Relaxed structures: P63mc BeO(10-10) on R-3m KDyS2(10-14)

6 cells of BeO(10-10) on 2 of KDyS2(10-14), with [1-210] along [1-210]; the film is strained by −0.4% and −1.2% in the plane and +0.3% along its normal. The learned potential PET-MAD placed the film on the substrate, for up to three pairs of terminations. DFT then relaxed up to 6 Å on each side of the interface, with the rest of the substrate held and the rest of the film rigid, and the same atoms of each slab alone.

The interface (84 Be, 14 Dy, 14 K, 84 O and 28 S atoms), relaxed in r2SCAN+rVV10:
224
Lattice="8.0367 0 0 0 8.6279 0 0 0 48" pbc="T T F"
K 0.005 5.969 6.627
K 4.024 5.969 6.627
S 2.012 8.453 6.622
S 6.03 8.453 6.622
Dy 0 1.564 7.006
Dy 4.018 1.564 7.006
S 2.011 3.482 6.974
S 6.029 3.482 6.974
S 0.001 1.685 9.651
S 4.019 1.685 9.651
Dy 2.009 3.602 9.723
Dy 6.027 3.602 9.723
K 2.011 7.853 9.724
K 6.029 7.853 9.724
S 0 5.452 9.902
S 4.018 5.452 9.902
S 2.009 3.582 12.499
S 6.028 3.582 12.499
K 0 1.142 12.68
K 4.018 1.142 12.68
Dy 0 5.456 12.68
Dy 4.018 5.456 12.68
S 2.009 7.329 12.861
S 6.028 7.329 12.861
S 0 5.454 15.433
S 4.018 5.454 15.433
K 2.009 3.013 15.614
K 6.028 3.013 15.614
Dy 2.009 7.327 15.614
Dy 6.028 7.327 15.614
S 0 0.573 15.795
S 4.018 0.573 15.795
S 2.009 7.325 18.367
S 6.028 7.325 18.367
Dy 0 0.571 18.548
Dy 4.018 0.571 18.548
K 0 4.885 18.548
K 4.018 4.885 18.548
S 2.009 2.444 18.729
S 6.028 2.444 18.729
S 0.001 0.554 21.288
S 4.019 0.567 21.266
Dy 1.987 2.424 21.488
Dy 6.052 2.424 21.488
K 1.984 6.734 21.454
K 6.055 6.734 21.454
S 4.019 4.283 21.637
S 0.001 4.273 21.749
K 4.02 8.612 24.23
S 2.014 2.388 24.293
S 6.026 2.388 24.293
Dy 4.02 4.359 24.331
K 0.002 0.007 24.36
S 1.983 6.195 24.516
S 6.058 6.195 24.516
Dy 0.002 4.328 24.599
O 4.021 4.011 26.616
Be 1.402 6.793 26.641
Be 6.641 6.793 26.641
Be 1.375 2.459 26.71
Be 6.668 2.459 26.71
O 1.292 4.02 26.684
O 6.751 4.02 26.684
O 1.345 8.341 26.701
O 4.022 8.323 26.745
O 6.698 8.341 26.701
Be 4.022 2.49 26.907
Be 4.022 6.83 26.947
O 0.003 1.875 27.337
O 0.003 6.194 27.338
Be 0.003 0.209 27.377
Be 2.663 0.223 27.387
Be 5.38 0.223 27.387
O 2.686 1.886 27.43
O 5.357 1.887 27.43
Be 2.644 4.564 27.379
Be 5.398 4.564 27.379
Be 0.003 4.57 27.463
O 2.69 6.179 27.463
O 5.354 6.179 27.463
Be 0.003 2.401 28.97
Be 2.671 2.405 29.02
Be 5.372 2.405 29.02
O 0.003 4.035 29.007
O 2.683 4.033 28.977
O 5.36 4.032 28.976
Be 0.003 6.734 28.951
Be 2.667 6.728 29.024
Be 5.376 6.728 29.025
O 0.003 8.354 28.997
O 2.679 8.352 29.013
O 5.364 8.352 29.013
Be 1.338 0.236 29.76
Be 4.022 0.238 29.764
Be 6.705 0.236 29.76
O 1.334 1.882 29.76
O 4.021 1.885 29.77
O 6.709 1.882 29.76
Be 1.344 4.559 29.767
Be 4.022 4.559 29.757
Be 6.699 4.559 29.767
O 1.331 6.191 29.764
O 4.021 6.192 29.779
O 6.712 6.191 29.764
Be 1.343 2.406 31.324
Be 4.021 2.406 31.324
Be 6.7 2.406 31.324
O 1.343 4.036 31.323
O 4.022 4.036 31.323
O 6.701 4.036 31.323
Be 1.343 6.72 31.324
Be 4.021 6.72 31.324
Be 6.7 6.72 31.324
O 1.343 8.35 31.323
O 4.022 8.35 31.323
O 6.701 8.35 31.323
Be 0.003 0.249 32.105
Be 2.682 0.249 32.105
Be 5.361 0.249 32.105
O 0.003 1.879 32.106
O 2.682 1.879 32.106
O 5.361 1.879 32.106
Be 0.003 4.563 32.105
Be 2.682 4.563 32.105
Be 5.361 4.563 32.105
O 0.003 6.193 32.106
O 2.682 6.193 32.106
O 5.361 6.193 32.106
Be 0.003 2.406 33.659
Be 2.682 2.406 33.659
Be 5.361 2.406 33.659
O 0.003 4.036 33.658
O 2.682 4.036 33.658
O 5.361 4.036 33.658
Be 0.003 6.72 33.659
Be 2.682 6.72 33.659
Be 5.361 6.72 33.659
O 0.003 8.35 33.658
O 2.682 8.35 33.658
O 5.361 8.35 33.658
Be 1.343 0.249 34.44
Be 4.021 0.249 34.44
Be 6.7 0.249 34.44
O 1.343 1.879 34.442
O 4.022 1.879 34.442
O 6.701 1.879 34.442
Be 1.343 4.563 34.44
Be 4.021 4.563 34.44
Be 6.7 4.563 34.44
O 1.343 6.193 34.442
O 4.022 6.193 34.442
O 6.701 6.193 34.442
Be 1.343 2.406 35.995
Be 4.021 2.406 35.995
Be 6.7 2.406 35.995
O 1.343 4.036 35.994
O 4.022 4.036 35.994
O 6.701 4.036 35.994
Be 1.343 6.72 35.995
Be 4.021 6.72 35.995
Be 6.7 6.72 35.995
O 1.343 8.35 35.994
O 4.022 8.35 35.994
O 6.701 8.35 35.994
Be 0.003 0.249 36.776
Be 2.682 0.249 36.776
Be 5.361 0.249 36.776
O 0.003 1.879 36.777
O 2.682 1.879 36.777
O 5.361 1.879 36.777
Be 0.003 4.563 36.776
Be 2.682 4.563 36.776
Be 5.361 4.563 36.776
O 0.003 6.193 36.777
O 2.682 6.193 36.777
O 5.361 6.193 36.777
Be 0.002 2.394 38.339
Be 2.681 2.394 38.339
Be 5.36 2.394 38.339
O 0.003 4.033 38.329
O 2.682 4.033 38.329
O 5.361 4.033 38.329
Be 0.002 6.708 38.339
Be 2.681 6.708 38.339
Be 5.36 6.708 38.339
O 0.003 8.347 38.329
O 2.682 8.347 38.329
O 5.361 8.347 38.329
Be 1.342 0.261 39.062
Be 4.021 0.261 39.062
Be 6.7 0.261 39.062
O 1.341 1.877 39.097
O 4.02 1.877 39.097
O 6.699 1.877 39.097
Be 1.342 4.575 39.062
Be 4.021 4.575 39.062
Be 6.7 4.575 39.062
O 1.341 6.191 39.097
O 4.02 6.191 39.097
O 6.699 6.191 39.097
O 1.342 4.035 40.683
O 4.021 4.035 40.683
O 6.699 4.035 40.683
O 1.342 8.349 40.683
O 4.021 8.349 40.683
O 6.699 8.349 40.683
Be 1.341 2.393 40.755
Be 4.02 2.393 40.755
Be 6.699 2.393 40.755
Be 1.341 6.707 40.755
Be 4.02 6.707 40.755
Be 6.699 6.707 40.755
Be 0.002 0.385 41.171
Be 2.681 0.385 41.171
Be 5.36 0.385 41.171
Be 0.002 4.699 41.171
Be 2.681 4.699 41.171
Be 5.36 4.699 41.171
O 0.002 1.862 41.404
O 2.681 1.862 41.404
O 5.36 1.862 41.404
O 0.002 6.176 41.404
O 2.681 6.176 41.404
O 5.36 6.176 41.404

The strained slab of P63mc BeO(10-10) alone (84 Be and 84 O atoms), relaxed in r2SCAN+rVV10:
168
Lattice="8.0367 0 0 0 8.6279 0 0 0 28" pbc="T T F"
O 1.344 4.014 6.634
O 4.023 4.014 6.634
O 6.702 4.014 6.634
O 1.344 8.328 6.634
O 4.023 8.328 6.634
O 6.702 8.328 6.634
Be 1.344 2.539 6.859
Be 4.023 2.539 6.859
Be 6.702 2.539 6.859
Be 1.344 6.853 6.859
Be 4.023 6.853 6.859
Be 6.702 6.853 6.859
Be 0.004 0.233 7.275
Be 2.683 0.233 7.275
Be 5.362 0.233 7.275
Be 0.004 4.547 7.275
Be 2.683 4.547 7.275
Be 5.362 4.547 7.275
O 0.005 1.877 7.353
O 2.683 1.877 7.353
O 5.362 1.877 7.353
O 0.005 6.191 7.353
O 2.683 6.191 7.353
O 5.362 6.191 7.353
O 0.005 4.03 8.945
O 2.684 4.031 8.945
O 5.363 4.031 8.945
O 0.005 8.345 8.945
O 2.684 8.345 8.945
O 5.363 8.345 8.945
Be 0.005 2.413 8.977
Be 2.684 2.413 8.977
Be 5.363 2.413 8.977
Be 0.005 6.726 8.977
Be 2.684 6.727 8.977
Be 5.363 6.727 8.977
Be 1.344 0.231 9.704
Be 4.023 0.232 9.704
Be 6.702 0.231 9.704
O 1.344 1.875 9.716
O 4.023 1.876 9.716
O 6.702 1.875 9.716
Be 1.345 4.545 9.704
Be 4.023 4.546 9.704
Be 6.702 4.545 9.704
O 1.344 6.189 9.716
O 4.023 6.19 9.716
O 6.702 6.189 9.716
Be 1.345 2.403 11.274
Be 4.024 2.403 11.274
Be 6.702 2.403 11.274
O 1.345 4.033 11.273
O 4.024 4.033 11.273
O 6.703 4.033 11.273
Be 1.345 6.717 11.274
Be 4.024 6.717 11.274
Be 6.702 6.717 11.274
O 1.345 8.347 11.273
O 4.024 8.347 11.273
O 6.703 8.347 11.273
Be 0.005 0.246 12.055
Be 2.684 0.246 12.055
Be 5.363 0.246 12.055
O 0.005 1.876 12.056
O 2.684 1.876 12.056
O 5.363 1.876 12.056
Be 0.005 4.56 12.055
Be 2.684 4.56 12.055
Be 5.363 4.56 12.055
O 0.005 6.19 12.056
O 2.684 6.19 12.056
O 5.363 6.19 12.056
Be 0.005 2.403 13.61
Be 2.684 2.403 13.61
Be 5.363 2.403 13.61
O 0.005 4.033 13.609
O 2.684 4.033 13.609
O 5.363 4.033 13.609
Be 0.005 6.717 13.61
Be 2.684 6.717 13.61
Be 5.363 6.717 13.61
O 0.005 8.347 13.609
O 2.684 8.347 13.609
O 5.363 8.347 13.609
Be 1.345 0.246 14.391
Be 4.024 0.246 14.391
Be 6.702 0.246 14.391
O 1.345 1.876 14.392
O 4.024 1.876 14.392
O 6.703 1.876 14.392
Be 1.345 4.56 14.391
Be 4.024 4.56 14.391
Be 6.702 4.56 14.391
O 1.345 6.19 14.392
O 4.024 6.19 14.392
O 6.703 6.19 14.392
Be 1.345 2.403 15.945
Be 4.024 2.403 15.945
Be 6.702 2.403 15.945
O 1.345 4.033 15.944
O 4.024 4.033 15.944
O 6.703 4.033 15.944
Be 1.345 6.717 15.945
Be 4.024 6.717 15.945
Be 6.702 6.717 15.945
O 1.345 8.347 15.944
O 4.024 8.347 15.944
O 6.703 8.347 15.944
Be 0.005 0.246 16.726
Be 2.684 0.246 16.726
Be 5.363 0.246 16.726
O 0.005 1.876 16.727
O 2.684 1.876 16.727
O 5.363 1.876 16.727
Be 0.005 4.56 16.726
Be 2.684 4.56 16.726
Be 5.363 4.56 16.726
O 0.005 6.19 16.727
O 2.684 6.19 16.727
O 5.363 6.19 16.727
Be 0.004 2.391 18.289
Be 2.683 2.391 18.289
Be 5.362 2.391 18.289
O 0.005 4.03 18.279
O 2.684 4.03 18.279
O 5.363 4.03 18.279
Be 0.004 6.705 18.289
Be 2.683 6.705 18.289
Be 5.362 6.705 18.289
O 0.005 8.344 18.279
O 2.684 8.344 18.279
O 5.363 8.344 18.279
Be 1.345 0.258 19.013
Be 4.023 0.258 19.013
Be 6.702 0.258 19.013
O 1.343 1.874 19.048
O 4.022 1.874 19.048
O 6.701 1.874 19.048
Be 1.345 4.572 19.013
Be 4.023 4.572 19.013
Be 6.702 4.572 19.013
O 1.343 6.188 19.048
O 4.022 6.188 19.048
O 6.701 6.188 19.048
O 1.344 4.032 20.634
O 4.023 4.032 20.634
O 6.702 4.032 20.634
O 1.344 8.346 20.634
O 4.023 8.346 20.634
O 6.702 8.346 20.634
Be 1.344 2.39 20.706
Be 4.022 2.39 20.706
Be 6.701 2.39 20.706
Be 1.343 6.704 20.706
Be 4.022 6.704 20.706
Be 6.701 6.704 20.706
Be 0.004 0.382 21.121
Be 2.683 0.382 21.121
Be 5.362 0.382 21.121
Be 0.004 4.696 21.121
Be 2.683 4.696 21.121
Be 5.362 4.696 21.121
O 0.004 1.859 21.354
O 2.683 1.859 21.354
O 5.362 1.859 21.354
O 0.004 6.173 21.354
O 2.683 6.173 21.354
O 5.362 6.173 21.354
